Relaxed surfaces of Rb2ZrO3 (P63/mcm)

Miller indices refer to the conventional cell with roughly a = 6.0 Å, c = 13.0 Å. A slab's termination, or an adsorbate's site, needn't be the most stable one. Unless it was free, the lattice is the bulk crystal's, which may come from another functional.

A (11-22) slab (48 O, 32 Rb and 16 Zr atoms), relaxed in r2SCAN with the first 42 atoms held:
96
Lattice="10.3776 0 0 0 14.3344 0 0 0 26.2701" pbc="T T F"
O 2.143 13.423 11.145
O 8.235 13.423 11.145
Rb 3.562 1.313 11.267
Rb 6.816 1.313 11.267
Rb 0 1.238 11.429
Zr 1.73 4.663 11.774
Rb 5.189 4.663 11.774
Zr 8.648 4.663 11.774
O 5.189 10.537 11.753
Rb 0 11.83 11.774
Zr 3.459 11.83 11.774
Zr 6.918 11.83 11.774
O 5.189 13.124 11.795
Rb 0 8.087 12.12
Rb 3.562 8.013 12.282
Rb 6.816 8.013 12.282
O 2.143 10.237 12.403
O 8.235 10.237 12.403
O 0 5.52 12.743
O 2.143 2.852 12.877
O 8.235 2.852 12.877
O 3.046 5.221 13.393
O 7.332 5.221 13.393
O 5.189 2.553 13.527
O 3.046 12.171 13.867
O 7.332 12.171 13.867
Rb 1.627 0.061 13.988
Rb 8.751 0.061 13.988
Rb 5.189 14.321 14.15
Rb 0 3.411 14.496
Zr 3.459 3.411 14.496
Zr 6.918 3.411 14.496
O 0 9.284 14.475
Zr 1.73 10.578 14.496
Rb 5.189 10.578 14.496
Zr 8.648 10.578 14.496
O 0 11.871 14.517
Rb 5.189 6.835 14.841
Rb 1.627 6.761 15.003
Rb 8.751 6.761 15.003
O 3.046 8.985 15.125
O 7.332 8.985 15.125
O 2.544 6.739 7.924
O 7.834 6.739 7.924
Rb 5.189 2.346 8.058
O 2.873 0 8.302
O 7.505 0 8.302
Rb 5.189 12.908 8.315
Rb 1.633 2.365 8.363
Rb 8.744 2.365 8.363
O 5.189 4.896 8.383
Rb 0 5.908 8.72
O 0 11.769 8.817
Rb 1.739 9.279 8.863
Rb 8.638 9.279 8.863
O 0 0.06 9.192
Zr 3.563 5.86 9.249
Zr 6.815 5.86 9.249
Rb 5.189 9.605 9.195
Zr 1.688 13.085 9.211
Zr 8.69 13.085 9.211
O 3.051 11.486 9.667
O 7.326 11.486 9.667
O 2.938 4.004 10.093
O 7.439 4.004 10.093
O 5.189 6.988 10.055
O 0 3.85 10.736
O 2.165 6.441 10.789
O 8.213 6.441 10.789
O 3.024 1.633 15.481
O 7.354 1.633 15.481
O 5.189 4.224 15.535
O 0 1.086 16.215
O 2.251 4.069 16.177
O 8.127 4.069 16.177
O 2.137 10.922 16.603
O 8.24 10.922 16.603
Zr 1.626 2.213 17.022
Zr 8.752 2.213 17.022
O 5.189 8.014 17.078
Zr 3.501 9.323 17.059
Zr 6.876 9.323 17.059
Rb 0 12.803 17.075
Rb 3.45 13.129 17.407
Rb 6.928 13.129 17.407
O 5.189 10.639 17.453
Rb 5.189 2.166 17.55
O 0 3.177 17.887
Rb 3.556 5.709 17.907
Rb 6.822 5.709 17.907
O 2.316 8.073 17.968
O 8.061 8.073 17.968
Rb 0 9.5 17.955
Rb 0 5.727 18.212
O 2.645 1.335 18.346
O 7.733 1.335 18.346

A (0001) slab (24 O, 16 Rb and 8 Zr atoms), relaxed in r2SCAN:
48
Lattice="5.9915 0 0 0 10.3776 0 0 0 28.9222" pbc="T T F"
Rb 0.177 3.296 8.077
Rb 0.177 7.082 8.077
Rb 4.317 0 8.264
O 2.643 0 10.034
O 4.748 2.201 9.984
O 5.8 5.189 9.973
O 4.748 8.176 9.984
O 1.71 2.872 10.051
O 1.71 7.505 10.051
Rb 3.083 5.189 10.38
Rb 0.124 0 11.028
Zr 3.055 1.747 11.188
Zr 3.055 8.631 11.188
Zr 0.078 3.47 11.332
Zr 0.078 6.907 11.332
O 3.604 0 12.385
O 4.263 3.132 12.358
O 0.656 5.189 12.429
O 4.263 7.246 12.358
O 1.246 2.134 12.456
O 1.246 8.244 12.456
Rb 1.915 0 14.443
Rb 5.116 1.61 14.446
Rb 5.116 8.768 14.446
Rb 2.12 3.579 14.476
Rb 4.911 5.189 14.479
Rb 2.12 6.798 14.476
O 3.652 0 16.493
O 4.242 3.055 16.466
O 0.609 5.189 16.537
O 4.242 7.323 16.466
O 1.267 2.057 16.564
O 1.267 8.32 16.564
Zr 3.074 1.718 17.59
Zr 3.074 8.659 17.59
Zr 0.06 3.442 17.734
Zr 0.06 6.935 17.734
Rb 3.12 5.189 17.894
Rb 0.088 0 18.542
O 2.804 0 18.95
O 4.705 2.316 18.871
O 1.752 2.988 18.938
O 5.639 5.189 18.888
O 1.752 7.39 18.938
O 4.705 8.061 18.871
Rb 1.321 5.189 20.658
Rb 3.173 1.893 20.845
Rb 3.173 8.485 20.845

A (11-23) slab (60 O, 40 Rb and 20 Zr atoms), relaxed in r2SCAN with the first 48 atoms held:
120
Lattice="10.3776 0 0 5.1888 15.8224 0 0 0 28.4425" pbc="T T F"
Zr 1.73 3.657 11.994
Rb 5.189 3.657 11.994
Zr 8.648 3.657 11.994
O 2.143 1.684 12.769
O 8.235 1.684 12.769
Rb 10.378 6.971 12.924
O 8.235 12.395 12.881
O 12.52 12.395 12.881
O 5.189 9.447 12.984
O 10.378 4.335 13.096
Rb 3.562 6.87 13.07
Rb 6.816 6.87 13.07
Zr 6.918 10.718 13.227
Rb 10.378 10.718 13.227
Zr 13.837 10.718 13.227
O 5.189 1.277 13.358
Rb 6.816 14.565 13.383
Rb 13.94 14.565 13.383
O 5.189 11.988 13.47
Rb 10.378 14.464 13.53
O 8.235 9.04 13.573
O 12.52 9.04 13.573
O 3.046 3.929 13.685
O 7.332 3.929 13.685
Zr 3.459 1.956 14.46
Zr 6.918 1.956 14.46
Rb 10.378 1.956 14.46
O 8.235 15.805 15.235
O 12.52 15.805 15.235
O 7.332 10.693 15.347
O 13.424 10.693 15.347
Rb 5.189 5.27 15.389
O 10.378 7.745 15.449
Rb 8.751 5.168 15.536
Rb 12.004 5.168 15.536
O 5.189 2.634 15.561
Rb 5.189 9.016 15.692
Zr 8.648 9.016 15.692
Zr 12.107 9.016 15.692
Rb 8.751 12.863 15.849
Rb 12.004 12.863 15.849
O 5.189 15.398 15.824
O 10.378 10.286 15.936
O 3.046 7.339 16.038
O 7.332 7.339 16.038
Rb 5.189 12.762 15.996
O 2.143 2.227 16.15
O 8.235 2.227 16.15
Rb 7.009 10.705 7.71
Rb 13.74 10.697 7.719
Rb 10.378 13.964 7.703
O 5.189 12.987 8
O 8.107 15.618 8.011
O 12.65 15.619 8.012
Rb 5.194 2.054 8.07
Rb 1.611 2.083 8.293
Rb 8.774 2.081 8.298
O 5.188 4.608 8.665
O 2.623 6.627 8.655
O 7.755 6.623 8.653
O 8.192 12.612 8.743
O 12.563 12.612 8.743
Zr 6.864 14.269 8.675
Zr 13.891 14.268 8.675
O 5.189 15.563 8.806
Rb 10.377 5.53 9.246
Zr 3.568 5.363 9.73
Zr 6.81 5.361 9.73
O 2.959 3.374 10.206
O 7.418 3.373 10.205
Rb 5.189 8.918 10.374
Rb 8.697 8.584 10.48
Rb 12.058 8.583 10.483
O 10.378 11.121 10.535
O 7.256 14.167 10.633
O 13.5 14.166 10.633
O 10.378 3.099 10.789
O 5.189 6.245 10.767
Rb 5.189 12.363 10.797
Zr 8.7 12.409 10.777
Zr 12.056 12.409 10.777
Rb 3.608 0.526 10.898
Rb 6.77 0.526 10.898
O 10.378 13.702 10.913
O 7.336 10.728 11.046
O 13.42 10.728 11.045
Rb 10.378 0.517 11.297
O 2.141 5.613 11.322
O 8.236 5.613 11.321
Zr 1.678 0.245 16.935
Zr 8.699 0.245 16.936
Rb 5.189 0.548 17.111
O 7.258 14.077 17.618
O 13.497 14.077 17.619
O 5.189 6.07 17.768
O 8.246 9.008 17.798
O 12.509 9.008 17.798
O 10.377 0.896 18.011
Zr 3.512 7.324 18.008
Zr 6.866 7.324 18.008
O 10.377 13.586 18.062
Rb 3.487 3.409 18.34
Rb 6.896 3.408 18.343
Rb 10.382 3.408 18.447
O 2.854 0.548 18.641
O 7.522 0.547 18.641
O 5.188 8.572 18.622
Rb 10.378 10.799 18.58
O 2.334 5.947 18.694
O 8.044 5.948 18.695
Rb 10.378 7.326 18.882
Rb 6.922 11.122 18.866
Rb 13.835 11.12 18.868
Zr 8.749 14.472 19.124
Zr 12.005 14.47 19.124
Rb 5.189 14.719 19.925
O 10.377 15.206 20.151
O 8.045 13.243 20.427
O 12.706 13.239 20.427
Rb 10.376 13.46 22.108

A (10-12) slab (72 O, 48 Rb and 24 Zr atoms), relaxed in r2SCAN with the first 52 atoms held:
144
Lattice="11.9831 0 0 0 16.6515 0 0 0 28.0736" pbc="T T F"
Rb 0 5.092 12.008
Rb 5.992 5.092 12.008
Rb 2.996 13.418 12.008
Rb 8.987 13.418 12.008
O 3.517 6.018 12.746
O 9.509 6.018 12.746
O 5.47 14.344 12.746
O 11.462 14.344 12.746
Rb 3.935 0.326 12.765
Rb 9.926 0.326 12.765
Rb 5.052 8.652 12.765
Rb 11.044 8.652 12.765
O 4.754 2.831 12.946
O 10.746 2.831 12.946
O 4.233 11.156 12.946
O 10.224 11.156 12.946
Zr 2.996 4.014 13.361
Zr 8.987 4.014 13.361
Zr 0 12.34 13.361
Zr 5.992 12.34 13.361
O 1.759 2.268 13.652
O 7.75 2.268 13.652
O 1.237 10.594 13.652
O 7.229 10.594 13.652
Rb 1.878 7.638 14.037
Rb 7.87 7.638 14.037
Rb 1.117 15.964 14.037
Rb 7.109 15.964 14.037
O 1.237 4.682 14.421
O 7.229 4.682 14.421
O 1.759 13.008 14.421
O 7.75 13.008 14.421
Zr 0 2.936 14.713
Zr 5.992 2.936 14.713
Zr 2.996 11.262 14.713
Zr 8.987 11.262 14.713
O 4.233 4.119 15.128
O 10.224 4.119 15.128
O 4.754 12.445 15.128
O 10.746 12.445 15.128
O 5.47 0.932 15.328
O 11.462 0.932 15.328
Rb 5.052 6.624 15.309
Rb 11.044 6.624 15.309
O 3.517 9.258 15.328
O 9.509 9.258 15.328
Rb 3.935 14.95 15.309
Rb 9.926 14.95 15.309
Rb 2.996 1.858 16.066
Rb 8.987 1.858 16.066
Rb 0 10.184 16.066
Rb 5.992 10.184 16.066
Rb 3.152 8.158 7.695
Rb 11.827 16.488 7.699
Rb 7.028 3.895 8.243
Rb 7.992 12.248 8.231
Rb 0.922 3.931 8.415
Rb 2.069 12.254 8.42
O 8.922 0.549 8.493
O 6.042 8.854 8.474
O 2.35 0.702 8.728
O 0.645 9.029 8.73
O 7.728 6.14 9.036
O 1.765 6.216 8.967
O 1.23 14.541 8.965
O 7.252 14.473 9.038
O 4.743 5.536 9.507
O 10.232 13.867 9.506
O 10.783 5.539 9.567
Zr 6.055 7.275 9.569
Zr 0.091 7.361 9.598
O 4.196 13.863 9.567
Zr 8.921 15.612 9.576
Zr 2.904 15.686 9.596
Rb 4.045 2.58 9.726
Rb 10.934 10.901 9.736
Rb 10.054 2.589 9.9
Rb 4.938 10.912 9.883
O 4.13 7.918 10.44
O 10.216 7.983 10.4
O 10.85 16.247 10.438
O 4.761 16.307 10.401
Zr 3.041 6.166 10.647
Zr 9.059 6.203 10.596
Zr 5.918 14.527 10.595
Zr 11.938 14.492 10.647
Rb 0.9 1.617 11.217
Rb 6.841 1.66 11.189
O 2.49 4.149 11.224
O 8.479 4.171 11.236
O 7.197 7.493 11.224
Rb 2.1 9.943 11.214
Rb 8.137 9.985 11.192
O 0.506 12.476 11.222
O 6.498 12.497 11.237
O 7.782 15.82 11.23
O 1.197 7.391 11.26
O 1.798 15.716 11.258
O 0.498 2.779 16.846
O 6.508 2.802 16.839
O 1.198 7.88 16.812
O 2.479 11.127 16.839
O 8.49 11.105 16.845
O 7.79 16.205 16.814
Rb 2.122 5.325 16.859
Rb 8.121 5.297 16.877
O 7.195 7.786 16.855
Rb 0.867 13.623 16.882
Rb 6.865 13.651 16.856
O 1.791 16.112 16.853
Zr 5.954 0.784 17.425
Zr 3.033 9.11 17.425
Zr 11.91 0.749 17.478
Zr 9.06 9.075 17.478
O 4.127 7.365 17.635
O 4.86 15.691 17.636
O 10.218 7.291 17.669
O 10.752 15.616 17.669
Rb 4.946 4.349 18.265
Rb 10.935 4.386 18.26
Rb 4.043 12.674 18.262
Rb 10.035 12.712 18.26
O 10.183 1.399 18.522
Zr 0.091 7.904 18.474
Zr 6.048 8.016 18.508
O 10.787 9.725 18.521
Zr 8.895 16.229 18.475
Zr 2.938 16.34 18.507
O 4.248 1.43 18.552
O 4.738 9.755 18.553
O 1.258 0.816 19.036
O 7.729 9.143 19.037
O 7.227 0.731 19.109
O 1.76 9.057 19.109
O 0.647 6.232 19.337
O 8.339 14.556 19.337
O 6.013 6.457 19.626
O 2.968 14.778 19.621
Rb 1.952 3.089 19.726
Rb 7.038 11.417 19.728
Rb 8.15 2.957 19.786
Rb 0.839 11.283 19.787
Rb 3.156 7.121 20.385
Rb 5.83 15.448 20.385

A (10-12) slab (36 O, 24 Rb and 12 Zr atoms), relaxed in r2SCAN with the first 26 atoms held:
72
Lattice="5.9915 0 0 0 16.6515 0 0 0 28.0736" pbc="T T F"
Rb 2.996 1.858 12.008
Rb 0 10.184 12.008
O 0.521 2.784 12.746
O 2.474 11.11 12.746
Rb 2.057 5.418 12.765
Rb 0.939 13.744 12.765
O 1.237 7.923 12.946
O 1.759 16.248 12.946
Zr 0 0.78 13.361
Zr 2.996 9.106 13.361
O 4.233 7.36 13.652
O 4.754 15.685 13.652
Rb 4.874 4.404 14.037
Rb 4.113 12.73 14.037
O 4.233 1.449 14.421
O 4.754 9.774 14.421
Zr 0 8.028 14.713
Zr 2.996 16.354 14.713
O 1.237 0.886 15.128
O 1.759 9.211 15.128
Rb 2.057 3.39 15.309
O 0.521 6.024 15.328
Rb 0.939 11.716 15.309
O 2.474 14.35 15.328
Rb 2.996 6.95 16.066
Rb 0 15.276 16.066
Rb 5.975 4.784 7.634
Rb 5.433 9.389 7.965
O 3.271 5.46 8.328
Rb 4.38 0.323 8.364
O 5.531 14.284 8.906
O 4.714 2.851 8.994
O 4.31 11.295 9.031
O 1.697 2.297 9.527
O 1.264 10.617 9.527
Zr 3.017 3.974 9.551
Zr 5.91 12.527 9.634
Rb 2.078 7.695 9.731
Rb 1.25 16.024 9.917
O 1.144 4.721 10.356
O 1.816 13.028 10.449
Zr 2.942 11.272 10.588
Zr 0.011 2.927 10.655
O 5.491 0.931 11.234
O 4.191 4.21 11.193
Rb 5.15 6.796 11.212
Rb 3.916 15.003 11.22
O 3.498 9.23 11.257
O 4.821 12.529 11.291
O 5.491 7.877 16.84
O 4.821 12.931 16.783
O 3.498 16.23 16.816
Rb 5.15 2.013 16.861
O 4.191 4.599 16.881
Rb 3.916 10.457 16.854
Zr 0.011 5.881 17.418
Zr 2.942 14.188 17.485
O 1.816 12.432 17.625
O 1.144 4.087 17.717
Rb 1.25 9.436 18.157
Rb 2.078 1.114 18.343
Zr 5.91 12.933 18.44
Zr 3.017 4.834 18.523
O 1.697 6.511 18.547
O 1.264 14.843 18.547
O 4.31 14.165 19.042
O 4.714 5.958 19.08
O 5.531 11.175 19.167
O 3.271 3.348 19.746
Rb 4.38 8.485 19.709
Rb 5.433 16.071 20.109
Rb 5.975 4.025 20.439
